Relaxed structures: F-43m GaAs(110) on F-43m CdTe(110)

4 cells of GaAs(110) on 3 of CdTe(110), with [1-10] along [1-1-2]; the film is strained by +0.1% and +0.1% in the plane and +0.1% along its normal. The learned potential PET-MAD placed the film on the substrate, for up to three pairs of terminations. DFT then relaxed up to 6 Å on each side of the interface, with the rest of the substrate held and the rest of the film rigid, and the same atoms of each slab alone.

The strained slab of F-43m GaAs(110) alone (48 As and 48 Ga atoms), relaxed in r2SCAN+rVV10:
96
Lattice="4.6152 6.5269 0 -9.2304 6.5269 0 0 0 35.84" pbc="T T F"
As 0.477 1.656 6.691
As -4.139 4.919 6.691
As 2.784 4.919 6.691
As -1.831 8.182 6.691
Ga -2.02 5.868 7.372
Ga -6.635 9.132 7.372
Ga 0.288 9.131 7.372
Ga -4.328 12.395 7.372
Ga -0.515 2.358 8.842
Ga -5.13 5.622 8.842
Ga 1.792 5.622 8.842
Ga -2.823 8.885 8.842
As -0.522 4.811 8.944
As -5.138 8.074 8.945
As 1.785 8.074 8.944
As -2.83 11.338 8.945
As 0.605 1.566 10.906
As -4.011 4.829 10.906
As 2.912 4.83 10.906
Ga -1.696 5.641 10.945
As -1.703 8.093 10.905
Ga -6.311 8.904 10.945
Ga 0.612 8.904 10.945
Ga -4.004 12.168 10.945
Ga -0.531 2.37 12.924
As -0.531 4.818 12.924
Ga -5.146 5.633 12.924
Ga 1.777 5.633 12.924
As -5.146 8.081 12.924
As 1.777 8.081 12.924
Ga -2.838 8.897 12.924
As -2.838 11.345 12.924
As 0.623 1.554 14.923
As -3.992 4.818 14.923
As 2.931 4.818 14.923
Ga -1.684 5.633 14.923
As -1.684 8.081 14.923
Ga -6.3 8.897 14.923
Ga 0.623 8.897 14.923
Ga -3.992 12.16 14.923
Ga -0.531 2.37 16.921
As -0.531 4.818 16.921
Ga -5.146 5.633 16.921
Ga 1.777 5.633 16.921
As -5.146 8.081 16.921
As 1.777 8.081 16.921
Ga -2.838 8.897 16.921
As -2.838 11.345 16.921
As 0.623 1.554 18.919
As -3.992 4.818 18.919
As 2.931 4.818 18.919
Ga -1.684 5.633 18.919
As -1.684 8.081 18.919
Ga -6.3 8.897 18.919
Ga 0.623 8.897 18.919
Ga -3.992 12.16 18.919
Ga -0.531 2.37 20.918
As -0.531 4.818 20.918
Ga -5.146 5.633 20.918
Ga 1.777 5.633 20.918
As -5.146 8.081 20.918
As 1.777 8.081 20.918
Ga -2.838 8.897 20.918
As -2.838 11.345 20.918
As 0.623 1.554 22.916
As -3.992 4.818 22.916
As 2.931 4.818 22.916
Ga -1.684 5.633 22.916
As -1.684 8.081 22.916
Ga -6.3 8.897 22.916
Ga 0.623 8.897 22.916
Ga -3.992 12.16 22.916
Ga -0.543 2.379 24.897
As -0.551 4.832 24.929
Ga -5.159 5.642 24.897
Ga 1.764 5.642 24.897
As -5.166 8.095 24.929
As 1.757 8.095 24.929
Ga -2.851 8.906 24.897
As -2.858 11.359 24.929
As 0.631 1.548 26.893
As -3.984 4.812 26.893
As 2.939 4.812 26.893
As -1.676 8.075 26.893
Ga -1.673 5.626 26.995
Ga -6.288 8.89 26.995
Ga 0.635 8.89 26.995
Ga -3.981 12.153 26.995
Ga -0.869 2.602 28.471
Ga -5.484 5.865 28.471
Ga 1.439 5.865 28.471
Ga -3.177 9.128 28.471
As -0.684 4.92 29.147
As -5.299 8.183 29.147
As 1.623 8.183 29.147
As -2.992 11.447 29.147
